Relaxed structures: InP0.8125Sb0.1875/InP on InP0.8125Sb0.1875(001)

Each layer is strained to the substrate's lattice, and an alloy is one quasirandom cell.

A superlattice of the two layers (In48P44Sb4), relaxed in r2SCAN:
96
Lattice="8.4924 0 0 0 8.4924 0 0 0 35.222" pbc="T T T"
In 0 0.038 0.766
In 4.246 0.002 0.81
In 0 4.208 0.766
In 4.246 4.244 0.81
P 2.105 0.033 2.23
P 6.387 0.033 2.23
P 2.105 4.213 2.23
P 6.387 4.213 2.23
In 2.011 6.369 3.607
In 6.482 6.369 3.607
In 2.133 2.123 3.738
In 6.359 2.123 3.738
P 0 2.123 5.16
P 4.246 2.123 5.232
P 0 6.369 5.157
Sb 4.246 6.369 5.221
In 0 0.005 6.602
In 0 4.241 6.602
In 4.246 0.122 6.82
In 4.246 4.124 6.82
P 2.046 0.02 8.154
P 6.446 0.02 8.154
P 2.046 4.226 8.154
P 6.446 4.226 8.154
In 1.973 2.123 9.616
In 6.52 2.123 9.616
In 1.992 6.369 9.589
In 6.5 6.369 9.589
P 0 2.123 11.198
Sb 4.246 2.123 11.203
P 0 6.369 11.194
Sb 4.246 6.369 11.202
In 0 0.019 12.653
In 0 4.227 12.653
In 4.246 4.248 12.955
In 4.246 8.491 12.955
P 2.033 0.025 14.243
P 6.459 0.025 14.243
P 2.033 4.221 14.243
P 6.459 4.221 14.243
In 1.953 6.369 15.635
In 6.54 6.369 15.635
In 2.077 2.123 15.745
In 6.416 2.123 15.745
P 0 2.123 17.243
P 4.246 2.123 17.159
Sb 4.246 6.369 17.164
P 0 6.369 17.257
In 0 0.01 18.693
In 0 4.236 18.693
In 4.246 0.129 18.754
In 4.246 4.118 18.754
P 2.109 0.028 20.166
P 6.384 0.028 20.166
P 2.109 4.219 20.166
P 6.384 4.219 20.166
In 2.097 2.123 21.638
In 6.396 2.123 21.638
In 2.13 6.369 21.579
In 6.362 6.369 21.579
P 4.246 2.123 23.046
P 0 6.369 23.023
P 4.246 6.369 23.032
P 0 2.123 23.095
In 4.246 4.249 24.483
In 0 4.264 24.495
In 0 8.475 24.495
In 4.246 8.49 24.483
P 2.126 4.251 25.929
P 6.367 4.251 25.929
P 2.126 8.487 25.929
P 6.367 8.487 25.929
In 2.123 2.123 27.366
In 6.37 2.123 27.366
In 2.124 6.369 27.373
In 6.368 6.369 27.373
P 0 2.123 28.811
P 4.246 2.123 28.808
P 0 6.369 28.812
P 4.246 6.369 28.807
In 4.246 4.25 30.246
In 4.246 8.488 30.246
In 0 -0.001 30.254
In 0 4.247 30.254
P 2.128 4.253 31.69
P 6.365 4.253 31.69
P 2.128 8.486 31.69
P 6.365 8.486 31.69
In 2.142 2.123 33.117
In 6.35 2.123 33.117
In 2.126 6.369 33.144
In 6.367 6.369 33.144
P 0 2.123 34.518
P 4.246 2.123 34.583
P 0 6.369 34.591
P 4.246 6.369 34.594
